Relaxed structures from a DFT study of interstitial H near the interface of Al2O3 on GaN(0001)

They can include metastable forms and reference structures, such as a clean host or a free molecule. Learned potentials proposed many of the starting structures, and made any amorphous part.

A periodic cell (Al52Ga75H5N75O79, charge +1), relaxed in HSE06:
286
Lattice="11.4785 0 0 -0.4415 11.47 0 -0.3313 -0.3754 23.6772" pbc="T T T"
N 7.875 5.503 0.044
N 0.8 10.095 0.041
N 8.754 2.463 0.123
N 2.537 4.008 0.072
N 10.967 4.787 0.131
N 6.551 0.179 0.235
N 0.346 1.692 0.197
N 4.757 6.272 0.172
N 6.972 8.56 0.152
N 3.914 9.373 0.186
N 1.694 7.069 0.256
N 10.056 7.838 0.288
N 9.165 10.894 0.281
Ga 5.171 1.488 0.672
Ga 2.167 2.199 0.7
Ga 7.37 3.746 0.678
Ga 4.321 4.476 0.747
Ga 2.554 10.635 0.739
Ga 10.488 3.013 0.777
Ga 1.239 5.249 0.799
Ga 9.59 6.011 0.802
Ga 6.568 6.757 0.77
Ga 3.491 7.582 0.818
Ga 0.352 8.363 0.833
Ga 5.68 9.835 0.823
Ga 10.973 11.344 0.8
Ga 8.312 0.736 0.854
Ga 8.695 9.089 0.881
N 5.198 1.453 2.662
N 2.124 2.21 2.67
N 10.515 2.982 2.727
N 7.41 3.741 2.678
N 4.321 4.498 2.707
N 1.241 5.272 2.743
N 6.547 6.798 2.731
N 2.551 10.633 2.704
N 10.964 11.384 2.743
N 8.302 0.701 2.781
N 9.626 6.028 2.752
N 3.451 7.573 2.755
N 0.366 8.341 2.769
N 8.737 9.101 2.806
N 5.663 9.865 2.76
Ga 3.445 0.946 3.335
Ga 5.654 3.226 3.327
Ga 2.564 3.983 3.347
Ga 4.78 6.281 3.345
Ga 6.521 0.196 3.362
Ga 0.365 1.707 3.356
Ga 8.738 2.495 3.368
Ga 10.952 4.762 3.38
Ga 7.857 5.511 3.36
Ga 1.686 7.054 3.386
Ga 10.07 7.814 3.388
Ga 6.971 8.579 3.402
Ga 3.883 9.371 3.359
Ga 0.808 10.122 3.398
Ga 9.191 10.892 3.399
N 6.531 0.195 5.313
N 3.439 0.945 5.297
N 0.359 1.704 5.319
N 8.75 2.483 5.327
N 5.66 3.236 5.29
N 2.559 3.988 5.306
N 10.949 4.765 5.337
N 7.871 5.532 5.317
N 4.784 6.296 5.299
N 1.682 7.051 5.34
N 10.078 7.823 5.342
N 6.984 8.601 5.35
N 3.884 9.373 5.312
N 0.796 10.116 5.347
N 9.196 10.891 5.352
Ga 5.2 1.461 5.938
Ga 7.42 3.755 5.946
Ga 4.331 4.51 5.912
Ga 6.55 6.807 5.943
Ga 3.464 7.579 5.915
Ga 5.65 9.884 5.947
Ga -0.076 -0.073 5.986
Ga 8.299 0.696 5.953
Ga 2.12 2.209 5.957
Ga 10.518 2.978 5.966
Ga 1.238 5.256 5.952
Ga 9.629 6.047 5.975
Ga 0.359 8.331 5.978
Ga 8.762 9.101 5.979
Ga 2.559 10.639 5.961
N 8.299 0.691 7.912
N 5.186 1.468 7.889
N 2.111 2.208 7.923
N 10.524 2.977 7.932
N 7.427 3.768 7.9
N 4.328 4.524 7.86
N 1.232 5.244 7.921
N 9.634 6.066 7.94
N 6.565 6.83 7.893
N 3.474 7.586 7.863
N 0.382 8.31 7.947
N 8.787 9.102 7.942
N 5.647 9.899 7.9
N 2.545 10.638 7.916
N -0.065 -0.084 7.954
Ga 6.518 0.22 8.545
Ga 8.743 2.477 8.526
Ga 5.649 3.251 8.494
Ga 2.59 3.983 8.521
Ga 4.798 6.306 8.471
Ga 1.735 7.026 8.451
Ga 6.988 8.633 8.504
Ga 3.879 9.375 8.516
Ga 3.436 0.941 8.565
Ga 0.358 1.698 8.59
Ga 10.919 4.772 8.564
Ga 7.869 5.553 8.558
Ga 10.107 7.828 8.633
Ga 0.807 10.086 8.594
Ga 9.193 10.899 8.561
N 5.639 3.276 10.424
N 4.808 6.325 10.4
N 1.838 6.927 10.441
N 6.956 8.693 10.444
N 6.481 0.273 10.499
N 3.404 0.941 10.525
N 8.737 2.491 10.464
N 2.613 3.986 10.487
N 10.878 4.793 10.548
N 7.847 5.571 10.528
N 3.844 9.393 10.464
N 9.197 10.918 10.522
N 0.342 1.708 10.6
H 1.104 7.606 10.572
N 10.089 7.852 10.622
N 0.798 10.083 10.564
Ga 7.394 3.755 11.047
Ga 1.224 5.187 11.004
Ga 10.455 2.984 11.132
Ga 4.385 4.57 11.064
Ga 6.525 6.883 11.06
Ga 3.554 7.607 11.071
Ga 8.686 9.161 11.114
Ga 5.61 9.957 11.062
Ga -0.093 -0.079 11.191
Ga 8.264 0.722 11.16
Ga 5.146 1.547 11.16
Ga 2.14 2.234 11.18
Ga 2.545 10.639 11.193
Ga 9.558 6.078 11.301
Ga -0.073 8.795 11.735
H 8.325 0.659 12.697
O 1.083 5.019 12.834
O 6.564 7.399 12.826
O 4.761 1.941 12.936
O 7.291 3.375 12.863
O 4.745 4.774 12.92
O 3.865 7.513 12.881
O 9.067 8.937 12.947
O 5.302 10.008 12.878
O 1.834 2.453 13.009
O -0.245 10.441 12.968
O 10.371 3.008 13.065
O 2.525 10.813 13.088
O 9.034 6.146 13.163
O 0.202 7.818 13.303
Al 5.58 3.303 13.747
Al 8.104 7.654 13.677
Al 0.498 3.555 13.777
Al 5.278 8.393 13.811
Al 8.692 2.907 13.88
Al 4.027 6.075 13.909
Al 0.841 6.325 13.984
Al 4.135 10.897 13.954
Al 10.501 9.123 14.278
Al 1.122 11.081 14.31
Al 2.845 2.363 14.487
O 8.607 1.326 14.731
O -0.294 5.2 14.847
O 2.44 6.169 14.766
Al 9.334 5.733 14.944
O 6.952 8.617 14.859
O 5.488 0.487 15.019
O 0.344 0.751 15.004
O 4.109 3.549 15.006
O 5.075 6.867 15.05
O 4.237 9.423 14.979
O 3.004 0.71 15.211
O 6.641 2.979 15.217
O 8.952 4.017 15.176
O 9.634 7.638 15.154
O 9.397 10.251 15.248
Al 10.094 0.511 15.336
O 1.353 3.088 15.321
O 0.652 9.62 15.281
Al 6.986 1.178 15.591
O 7.519 5.948 15.655
Al 7.918 9.633 15.971
Al 6.481 7.313 16.131
Al 7.451 4.218 16.288
Al 4.469 0.838 16.523
Al 2.428 6.486 16.512
O 7.216 11.096 16.549
Al 0.624 1.949 16.587
Al 4.329 3.938 16.732
Al -0.161 5.072 16.654
Al 4.059 9.157 16.671
O 10.333 1.463 16.776
O 2.581 8.212 16.833
O 0.741 6.523 16.864
Al 0.955 9.048 16.926
O 9.72 5.817 16.955
Al 9.58 7.597 17.091
O 7.933 8.265 17.1
O 6.13 1.442 17.209
O 3.802 2.357 17.326
O 5.912 4.514 17.365
O 3.219 5.202 17.416
O 5.308 8.045 17.352
O 0.019 3.548 17.491
O 10.737 8.892 17.465
O 3.965 10.747 17.469
O 8.508 3.808 17.765
O 1.455 1.298 18.02
Al 9.579 2.451 18
Al 7.136 0.374 18.077
O 1.538 9.823 18.486
O 8.514 1.174 18.721
Al 9.063 5.33 18.706
O 9.677 7.185 19.003
Al 3.399 2.343 19.051
Al 5.064 7.679 19.075
Al 10.273 9.321 19.15
Al 1.527 -0.028 19.179
Al 5.906 4.648 19.195
O 5.9 10.803 19.253
O -0.634 11.018 19.346
Al 0.324 3.458 19.372
O 2.158 3.646 19.358
O 10.727 4.951 19.418
Al 2.928 5.315 19.377
O 4.651 6.006 19.413
O 3.736 8.809 19.429
O 8.676 10.12 19.364
Al 4.082 10.648 19.366
O 10.572 2.193 19.478
O 1.668 6.632 19.451
O 3.38 0.605 19.587
Al 9.859 0.508 19.683
O 4.861 3.274 19.694
O 7.542 5.194 19.71
Al 1.933 8.434 19.668
Al -0.205 6.652 19.817
O 6.489 8.107 19.943
Al 7.105 9.697 19.875
O 0.101 8.477 20.086
O 1.587 -0.285 21.135
O 0.542 3.627 21.302
O 3.056 5.133 21.296
O 3.969 10.622 21.316
O 9.319 0.636 21.411
O 6.747 2.093 21.363
O 3.419 2.286 21.526
O 5.815 4.784 21.548
O 10.769 6.302 21.55
O 2.033 8.646 21.478
Al 5.268 2.954 21.591
O 8.973 3.858 21.588
O 7.242 9.762 21.641
Al 3.161 0.455 21.678
Al 7.612 5.134 21.663
O 8.021 6.925 21.726
O 4.828 7.645 21.743
O 10.03 9.265 21.737
Al 0.479 9.602 21.775
Al 8.357 2.139 21.916
Al 2.242 3.642 21.858
Al 10.616 4.511 21.93
Al 6.633 8.072 21.892
Al 4.483 5.899 21.988
Al 3.661 9.005 22.009
Al 9.631 7.525 22.14
Al 8.767 10.481 22.14
H 6.26 -0.226 22.893
H -0.011 1.296 22.856
H 1.36 6.723 22.915
N 3.102 0.52 23.649
N 5.271 2.872 23.656

A periodic cell (Al52Ga75H5N75O79, net moment 1 μB), relaxed in HSE06:
286
Lattice="11.4785 0 0 -0.4415 11.47 0 -0.3313 -0.3754 23.6772" pbc="T T T"
N 7.863 5.496 0.043
N 0.795 10.085 0.039
N 8.742 2.455 0.116
N 2.526 4.002 0.076
N 10.955 4.782 0.127
N 6.541 0.171 0.237
N 0.336 1.685 0.196
N 4.749 6.264 0.171
N 6.964 8.554 0.153
N 3.907 9.363 0.188
N 1.684 7.06 0.256
N 10.046 7.831 0.291
N 9.157 10.889 0.279
Ga 5.16 1.482 0.674
Ga 2.158 2.192 0.701
Ga 7.355 3.737 0.675
Ga 4.311 4.467 0.749
Ga 2.546 10.625 0.742
Ga 10.476 3.007 0.775
Ga 1.226 5.239 0.801
Ga 9.577 6.002 0.802
Ga 6.557 6.75 0.772
Ga 3.482 7.572 0.816
Ga 0.342 8.355 0.835
Ga 5.67 9.827 0.828
Ga 10.966 11.335 0.8
Ga 8.302 0.729 0.852
Ga 8.686 9.084 0.882
N 5.184 1.442 2.663
N 2.109 2.201 2.671
N 10.5 2.971 2.725
N 7.395 3.729 2.675
N 4.304 4.489 2.711
N 1.226 5.26 2.742
N 6.53 6.787 2.731
N 2.539 10.621 2.707
N 10.952 11.373 2.741
N 8.288 0.691 2.779
N 9.611 6.014 2.752
N 3.436 7.561 2.752
N 0.352 8.329 2.77
N 8.723 9.093 2.804
N 5.649 9.854 2.763
Ga 3.43 0.937 3.337
Ga 5.638 3.216 3.33
Ga 6.507 0.186 3.368
Ga 0.351 1.696 3.362
Ga 8.724 2.484 3.373
Ga 2.546 3.974 3.359
Ga 10.939 4.749 3.388
Ga 7.839 5.498 3.36
Ga 4.762 6.272 3.356
Ga 1.673 7.04 3.388
Ga 10.054 7.803 3.388
Ga 6.958 8.568 3.405
Ga 3.869 9.355 3.365
Ga 0.793 10.112 3.402
Ga 9.178 10.884 3.401
N 6.514 0.182 5.317
N 3.418 0.936 5.294
N 0.339 1.689 5.32
N 8.733 2.469 5.329
N 5.638 3.225 5.289
N 2.535 3.978 5.317
N 10.937 4.746 5.341
N 7.844 5.515 5.311
N 4.757 6.287 5.309
N 1.663 7.034 5.334
N 10.054 7.807 5.337
N 6.969 8.586 5.347
N 3.866 9.35 5.314
N 0.78 10.103 5.348
N 9.181 10.882 5.349
Ga 5.179 1.449 5.94
Ga 4.309 4.497 5.924
Ga 6.527 6.795 5.949
Ga 3.429 7.563 5.947
Ga 11.384 -0.086 6
Ga 8.285 0.68 5.969
Ga 2.096 2.196 5.975
Ga 10.501 2.961 5.984
Ga 7.399 3.737 5.951
Ga 1.22 5.254 5.984
Ga 9.605 6.023 5.964
Ga 0.34 8.308 5.97
Ga 8.745 9.095 5.983
Ga 5.633 9.866 5.951
Ga 2.549 10.627 5.956
N 8.286 0.67 7.922
N 5.159 1.456 7.884
N 2.08 2.192 7.934
N 10.504 2.95 7.944
N 7.399 3.744 7.9
N 4.302 4.51 7.867
N 9.598 6.025 7.914
N 6.535 6.817 7.894
N 3.42 7.569 7.896
N 0.344 8.29 7.92
N 8.767 9.103 7.936
N 5.63 9.876 7.895
N 2.545 10.624 7.901
N -0.075 -0.107 7.963
N 1.209 5.251 7.953
Ga 6.491 0.202 8.534
Ga 8.72 2.458 8.543
Ga 5.621 3.235 8.502
Ga 2.561 3.97 8.539
Ga 4.763 6.297 8.485
Ga 6.978 8.62 8.515
Ga 3.867 9.356 8.531
Ga 0.807 10.059 8.537
Ga 3.409 0.929 8.574
Ga 10.896 4.75 8.573
Ga 7.835 5.531 8.554
Ga 1.674 7.041 8.569
Ga 10.061 7.792 8.583
Ga 9.193 10.894 8.62
Ga 0.331 1.663 8.655
N 5.609 3.259 10.43
N 4.776 6.318 10.409
N 6.988 8.672 10.447
N 6.412 0.251 10.469
N 3.363 0.924 10.531
N 8.701 2.476 10.481
N 2.592 3.97 10.498
N 10.859 4.784 10.547
N 7.802 5.546 10.518
N 10.063 7.771 10.54
N 3.856 9.364 10.472
N 0.916 9.887 10.504
N 0.305 1.691 10.631
N 1.701 7.006 10.554
N 9.156 10.921 10.57
H 0.185 10.531 10.762
Ga 1.218 5.202 11.005
Ga 10.435 2.99 11.14
Ga 7.362 3.74 11.052
Ga 4.358 4.559 11.072
Ga 6.502 6.881 11.061
Ga 3.487 7.581 11.082
Ga 8.773 9.131 11.102
Ga 5.626 9.921 11.053
Ga 8.169 0.703 11.168
Ga 5.103 1.533 11.162
Ga 2.082 2.21 11.191
Ga 2.573 10.614 11.214
Ga 9.517 6.041 11.273
Ga 0.335 8.177 11.268
Ga 10.836 0.31 11.9
H 8.025 0.636 12.706
O 1.118 5.024 12.84
O 6.578 7.391 12.828
O 4.762 1.951 12.944
O 7.299 3.4 12.877
O 4.752 4.777 12.92
O 3.88 7.512 12.886
O 9.082 8.955 12.93
O 5.331 9.993 12.871
O 1.828 2.448 13.033
O 10.376 3.11 13.085
O 9.03 6.145 13.142
O -0.16 10.582 13.07
O 2.578 10.819 13.092
O 0.232 7.814 13.166
Al 5.595 3.31 13.748
Al 8.132 7.673 13.656
Al 0.52 3.59 13.79
Al 5.298 8.387 13.802
Al 8.713 2.934 13.888
Al 4.038 6.079 13.914
Al 4.178 10.893 13.945
Al 0.857 6.359 13.951
Al 10.584 9.153 14.09
Al 1.158 11.085 14.322
Al 2.862 2.373 14.494
O 8.663 1.347 14.732
O -0.273 5.239 14.845
O 2.446 6.19 14.769
O 6.979 8.624 14.847
Al 9.35 5.749 14.92
O 5.547 0.477 15.002
O 4.128 3.569 15.005
O 4.268 9.424 14.979
O 0.436 0.752 15.149
O 5.093 6.871 15.056
O 9.666 7.631 15.114
O 3.063 0.723 15.212
O 6.665 2.983 15.221
O 8.971 4.038 15.192
O 9.461 10.252 15.2
Al 10.155 0.513 15.338
O 1.374 3.12 15.343
O 0.73 9.58 15.252
Al 7.037 1.179 15.576
O 7.535 5.956 15.674
Al 7.983 9.644 15.924
Al 6.51 7.334 16.123
Al 7.466 4.229 16.293
Al 4.515 0.836 16.497
Al 2.441 6.486 16.514
O 7.273 11.097 16.534
Al 0.647 1.97 16.619
Al -0.148 5.086 16.646
Al 4.348 3.943 16.73
Al 4.085 9.158 16.667
O 10.348 1.469 16.801
O 0.76 6.528 16.892
O 2.615 8.204 16.859
Al 0.981 9.043 16.905
O 9.739 5.833 16.97
Al 9.617 7.614 17.036
O 7.977 8.291 17.078
O 6.164 1.432 17.194
O 3.827 2.351 17.296
O 5.924 4.51 17.373
O 3.232 5.198 17.418
O 5.34 8.055 17.356
O 0.024 3.568 17.504
O 10.766 8.898 17.451
O 3.99 10.752 17.463
O 8.517 3.821 17.775
Al 9.575 2.456 18.008
Al 7.162 0.355 18.058
O 1.51 1.38 18.109
O 1.556 9.835 18.478
O 8.515 1.174 18.729
Al 9.066 5.354 18.703
Al 3.312 2.316 18.983
O 9.695 7.215 19.013
Al 5.075 7.679 19.07
Al 10.277 9.308 19.13
Al 1.538 -0.032 19.198
Al 5.895 4.637 19.2
O 5.918 10.797 19.245
O -0.626 11.022 19.318
Al 0.316 3.469 19.379
O 2.142 3.667 19.363
O 10.715 4.96 19.447
Al 2.934 5.314 19.38
O 4.651 6.012 19.419
O 3.751 8.814 19.433
O 8.688 10.121 19.375
Al 4.099 10.652 19.36
O 10.569 2.199 19.487
O 1.676 6.638 19.464
O 3.395 0.596 19.6
Al 9.866 0.505 19.679
O 4.811 3.275 19.679
O 7.538 5.2 19.709
Al 1.947 8.442 19.66
Al -0.197 6.664 19.823
O 6.496 8.101 19.946
Al 7.116 9.691 19.874
O 0.115 8.496 20.09
O 1.586 -0.29 21.136
O 0.536 3.624 21.31
O 3.052 5.131 21.304
O 3.981 10.621 21.325
O 9.319 0.634 21.41
O 6.736 2.1 21.351
O 3.407 2.28 21.549
O 5.807 4.775 21.536
O 2.042 8.646 21.476
Al 5.242 2.945 21.563
O 8.965 3.857 21.588
O 10.779 6.312 21.56
O 7.242 9.758 21.642
Al 3.165 0.451 21.677
Al 7.603 5.128 21.655
O 8.02 6.919 21.73
O 4.831 7.64 21.748
O 10.029 9.26 21.744
Al 0.48 9.59 21.769
Al 8.347 2.137 21.908
Al 2.237 3.639 21.861
Al 10.61 4.516 21.922
Al 6.632 8.068 21.893
Al 4.481 5.894 21.987
Al 3.666 9.003 22.009
Al 9.628 7.524 22.143
Al 8.767 10.478 22.137
H 6.246 -0.237 22.895
H -0.02 1.29 22.855
H 1.346 6.712 22.916
N 3.093 0.51 23.653
N 5.26 2.864 23.654

A periodic cell (Al52Ga75H5N75O79, charge -1), relaxed in HSE06:
286
Lattice="11.4785 0 0 -0.4415 11.47 0 -0.3313 -0.3754 23.6772" pbc="T T T"
N 7.867 5.498 0.037
N 0.795 10.091 0.027
N 8.746 2.458 0.109
N 2.531 4.006 0.07
N 10.96 4.787 0.111
N 6.965 8.555 0.143
N 6.543 0.175 0.225
N 0.34 1.69 0.184
N 4.752 6.267 0.16
N 1.688 7.064 0.244
N 3.908 9.368 0.176
N 10.049 7.833 0.281
N 9.156 10.889 0.271
Ga 5.163 1.485 0.668
Ga 2.162 2.196 0.694
Ga 7.361 3.74 0.671
Ga 4.314 4.473 0.745
Ga 2.548 10.63 0.732
Ga 8.304 0.732 0.845
Ga 10.481 3.013 0.764
Ga 1.228 5.244 0.792
Ga 9.584 6.004 0.794
Ga 6.56 6.751 0.765
Ga 3.486 7.576 0.809
Ga 0.346 8.359 0.823
Ga 5.672 9.83 0.818
Ga 10.967 11.34 0.788
Ga 8.688 9.083 0.874
N 5.191 1.448 2.653
N 2.118 2.206 2.659
N 10.506 2.979 2.711
N 7.4 3.734 2.668
N 4.312 4.494 2.703
N 1.232 5.265 2.731
N 9.617 6.019 2.74
N 6.537 6.791 2.722
N 3.444 7.566 2.742
N 2.546 10.628 2.693
N 10.956 11.38 2.727
N 8.292 0.697 2.767
N 0.359 8.335 2.754
N 8.728 9.094 2.793
N 5.656 9.859 2.751
Ga 3.437 0.942 3.334
Ga 0.359 1.705 3.349
Ga 5.644 3.22 3.332
Ga 6.512 0.191 3.362
Ga 8.732 2.49 3.366
Ga 2.555 3.979 3.355
Ga 10.945 4.755 3.382
Ga 7.847 5.504 3.359
Ga 4.769 6.276 3.352
Ga 1.679 7.047 3.383
Ga 10.063 7.807 3.382
Ga 6.963 8.571 3.4
Ga 3.875 9.361 3.361
Ga 0.8 10.117 3.39
Ga 9.182 10.886 3.389
N 6.521 0.188 5.306
N 3.431 0.943 5.285
N 0.354 1.705 5.299
N 8.744 2.476 5.317
N 5.648 3.229 5.288
N 2.549 3.983 5.306
N 10.944 4.755 5.329
N 7.856 5.523 5.307
N 4.768 6.291 5.298
N 1.671 7.042 5.322
N 10.068 7.812 5.323
N 6.977 8.589 5.337
N 3.876 9.359 5.303
N 0.789 10.113 5.325
N 9.184 10.883 5.329
Ga 4.319 4.505 5.929
Ga 3.44 7.569 5.94
Ga 11.39 -0.073 5.971
Ga 8.292 0.686 5.956
Ga 5.188 1.452 5.951
Ga 2.112 2.202 5.973
Ga 10.514 2.969 5.974
Ga 7.411 3.745 5.951
Ga 1.231 5.258 5.976
Ga 9.619 6.035 5.972
Ga 6.535 6.799 5.953
Ga 0.351 8.324 5.972
Ga 8.757 9.093 5.977
Ga 5.644 9.872 5.951
Ga 2.555 10.635 5.957
N -0.085 -0.07 7.907
N 8.295 0.679 7.902
N 5.175 1.455 7.894
N 2.105 2.196 7.929
N 10.52 2.961 7.928
N 7.417 3.752 7.895
N 4.316 4.519 7.868
N 1.221 5.248 7.93
N 9.619 6.04 7.918
N 6.544 6.818 7.892
N 3.435 7.576 7.874
N 0.362 8.319 7.907
N 8.784 9.092 7.922
N 5.65 9.884 7.887
N 2.548 10.634 7.888
Ga 6.515 0.206 8.548
Ga 8.739 2.462 8.532
Ga 5.637 3.241 8.506
Ga 2.574 3.976 8.545
Ga 4.766 6.313 8.506
Ga 6.995 8.62 8.515
Ga 3.873 9.366 8.521
Ga 3.423 0.917 8.607
Ga 0.353 1.678 8.622
Ga 10.911 4.757 8.572
Ga 7.853 5.542 8.562
Ga 1.683 7.049 8.55
Ga 10.106 7.805 8.621
Ga 0.791 10.108 8.561
Ga 9.199 10.888 8.568
N 5.635 3.264 10.428
N 4.771 6.342 10.423
N 7.02 8.669 10.443
N 3.893 9.383 10.436
N 6.495 0.254 10.491
N 8.736 2.47 10.465
N 2.604 3.959 10.505
N 10.872 4.749 10.542
N 7.831 5.553 10.52
N 1.706 6.973 10.485
N 0.766 10.106 10.464
N 9.208 10.902 10.513
N 3.397 0.891 10.556
N 0.342 1.664 10.618
N 10.155 7.788 10.572
Ga 7.394 3.739 11.048
Ga 1.223 5.208 10.989
Ga 5.647 9.92 11.034
Ga 10.469 2.945 11.127
Ga 4.376 4.574 11.062
Ga 6.508 6.882 11.066
Ga 3.431 7.636 11.125
Ga 8.818 9.108 11.086
Ga 8.28 0.684 11.154
Ga 5.139 1.515 11.156
Ga 2.136 2.193 11.211
Ga 9.566 6.064 11.268
Ga 0.542 8.322 11.338
Ga 2.501 10.503 11.265
Ga -0.509 11.289 11.251
H 2.032 8.825 12.145
H 8.325 0.671 12.696
O 1.074 5.034 12.83
O 6.612 7.382 12.835
O 4.847 1.922 12.935
O 7.321 3.388 12.875
O 4.76 4.751 12.92
O 3.956 7.454 12.892
O 9.063 8.988 12.93
O 5.349 9.97 12.86
O 1.837 2.475 13.061
O 10.381 3.005 13.072
O 9.029 6.13 13.135
O -0.217 10.696 13.058
O 2.587 10.984 13.144
O 0.115 7.806 13.26
Al 5.605 3.301 13.73
Al 8.162 7.677 13.661
Al 0.489 3.592 13.777
Al 5.314 8.351 13.793
Al 8.72 2.898 13.874
Al 4.035 6.04 13.931
Al 4.203 10.867 13.912
Al 0.811 6.363 13.954
Al 10.579 9.214 14.038
Al 1.13 11.178 14.298
Al 2.8 2.434 14.57
O 8.626 1.33 14.751
O -0.319 5.22 14.828
O 2.42 6.188 14.757
Al 9.315 5.728 14.908
O 6.961 8.604 14.862
O 5.487 0.461 15.023
O 4.098 3.606 15.017
O 4.262 9.399 14.957
O 0.373 0.821 15.121
O 5.085 6.828 15.083
O 9.581 7.604 15.126
O 6.625 2.973 15.232
O 8.958 4.005 15.186
O 0.718 9.686 15.249
O 9.446 10.239 15.213
O 2.968 0.826 15.329
Al 10.117 0.499 15.355
O 1.308 3.18 15.376
Al 6.988 1.167 15.58
O 7.519 5.922 15.695
Al 7.966 9.622 15.933
Al 6.497 7.309 16.127
Al 7.455 4.204 16.299
Al 4.456 0.846 16.506
Al 2.412 6.476 16.504
O 7.244 11.08 16.534
Al 0.608 1.949 16.62
Al -0.173 5.021 16.617
Al 4.059 9.145 16.642
Al 4.349 3.962 16.74
O 10.317 1.401 16.845
O 2.563 8.21 16.837
O 0.754 6.421 16.924
Al 0.976 9.133 16.884
O 9.73 5.806 16.982
Al 9.602 7.591 17.016
O 7.961 8.279 17.104
O 6.132 1.417 17.202
O 3.825 2.384 17.332
O 5.923 4.507 17.394
O 3.243 5.223 17.429
O 5.314 8.05 17.351
O 10.776 8.868 17.434
O -0.063 3.519 17.521
O 3.958 10.738 17.453
O 8.501 3.799 17.783
Al 9.574 2.447 18.021
Al 7.145 0.349 18.055
O 1.468 1.383 18.114
O 1.55 9.859 18.48
O 8.49 1.168 18.745
Al 9.066 5.338 18.698
Al 3.34 2.339 19.021
O 9.698 7.211 19.013
Al 5.061 7.678 19.063
Al 10.266 9.284 19.111
Al 1.516 -0.017 19.203
Al 5.899 4.642 19.211
O 5.899 10.783 19.235
Al 4.078 10.647 19.34
O -0.641 11.001 19.317
Al 0.307 3.442 19.383
O 2.135 3.674 19.355
Al 2.924 5.324 19.367
O 4.649 6.011 19.436
O 3.735 8.808 19.428
O 8.678 10.106 19.362
O 10.55 2.179 19.517
O 10.706 4.941 19.472
O 1.673 6.643 19.47
O 3.388 0.605 19.594
Al 1.932 8.447 19.648
Al 9.849 0.485 19.673
O 4.826 3.278 19.704
O 7.543 5.199 19.714
Al -0.196 6.656 19.809
O 6.485 8.092 19.94
Al 7.104 9.681 19.858
O 0.11 8.496 20.081
O 1.575 -0.277 21.133
O 0.539 3.608 21.311
O 3.047 5.133 21.3
O 3.972 10.623 21.312
O 9.31 0.622 21.407
O 6.736 2.094 21.357
O 3.402 2.283 21.535
O 5.813 4.78 21.54
O 2.033 8.657 21.467
Al 5.25 2.949 21.574
O 8.964 3.854 21.587
O 10.786 6.316 21.555
O 7.235 9.754 21.628
Al 3.162 0.454 21.666
Al 7.608 5.13 21.655
O 8.021 6.921 21.725
O 4.825 7.645 21.744
O 10.025 9.259 21.738
Al 0.471 9.595 21.757
Al 8.351 2.132 21.9
Al 2.237 3.642 21.859
Al 10.611 4.517 21.9
Al 6.629 8.066 21.885
Al 4.479 5.898 21.974
Al 3.66 9.007 21.998
Al 9.631 7.523 22.134
Al 8.759 10.47 22.131
H -0.013 1.296 22.842
H 6.247 -0.23 22.884
H 1.351 6.715 22.904
N 3.096 0.515 23.641
N 5.262 2.868 23.648
